Relaxed structures: F-43m InAs(110) on Fm-3m BaF2(110)

1 cell of InAs(110) on 1 of BaF2(110), with [1-10] along [1-10]; the film is strained by +1.1% and +1.1% in the plane and −0.7% along its normal. The learned potential PET-MAD placed the film on the substrate, for up to three pairs of terminations. DFT then relaxed up to 6 Å on each side of the interface, with the rest of the substrate held and the rest of the film rigid, and the same atoms of each slab alone.

The interface (11 As, 9 Ba, 18 F and 11 In atoms), relaxed in r2SCAN+rVV10:
49
Lattice="4.3524 0 0 0 6.1552 0 0 0 56" pbc="T T F"
F 2.176 1.424 7.433
F 2.177 4.73 7.422
Ba 4.351 0 7.511
Ba 2.174 3.079 9.488
F 0 1.529 9.568
F 4.351 4.629 9.566
F 2.175 1.545 11.73
F 2.177 4.61 11.73
Ba 4.351 0.001 11.762
F 0 1.539 13.928
Ba 2.176 3.078 13.928
F 0 4.616 13.928
Ba 0 0 16.104
F 2.176 1.539 16.104
F 2.176 4.616 16.104
F 0 1.539 18.28
Ba 2.176 3.078 18.28
F 0 4.616 18.28
F 2.174 1.551 20.472
F 2.174 4.61 20.48
Ba 4.35 6.153 20.451
F 4.348 1.539 22.586
Ba 2.172 3.05 22.679
F 4.348 4.603 22.669
F 2.17 1.229 24.45
Ba 4.346 6.154 24.733
F 2.17 4.615 25.166
As 4.344 2.537 26.856
In 2.168 3.855 27.271
In 4.343 1.16 29.085
As 2.167 5.785 29.068
As 4.341 2.695 31.237
In 2.165 4.222 31.221
In 4.342 1.137 33.362
As 2.165 5.771 33.362
As 4.341 2.694 35.498
In 2.166 4.215 35.498
In 4.342 1.137 37.635
As 2.165 5.771 37.635
As 4.341 2.694 39.771
In 2.166 4.215 39.771
In 4.342 1.137 41.907
As 2.165 5.771 41.907
In 2.168 4.197 44.009
As 4.343 2.665 44.063
As 2.167 5.785 46.149
In 4.345 1.146 46.256
In 2.164 3.781 47.817
As 4.34 2.504 48.541

The strained slab of F-43m InAs(110) alone (11 As and 11 In atoms), relaxed in r2SCAN+rVV10:
22
Lattice="4.3524 0 0 0 6.1552 0 0 0 35.84" pbc="T T F"
As 4.322 2.473 7.014
In 2.145 3.75 7.737
In 4.326 1.115 9.3
As 2.148 5.754 9.406
As 4.325 2.634 11.493
In 2.149 4.166 11.546
In 4.323 1.107 13.647
As 2.146 5.741 13.647
As 4.322 2.663 15.783
In 2.147 4.185 15.783
In 4.323 1.107 17.92
As 2.146 5.741 17.92
As 4.322 2.663 20.056
In 2.147 4.185 20.056
In 4.323 1.107 22.192
As 2.146 5.741 22.192
As 4.325 2.635 24.348
In 2.149 4.167 24.294
As 2.149 5.755 26.434
In 4.327 1.115 26.541
In 2.145 3.751 28.102
As 4.322 2.473 28.826
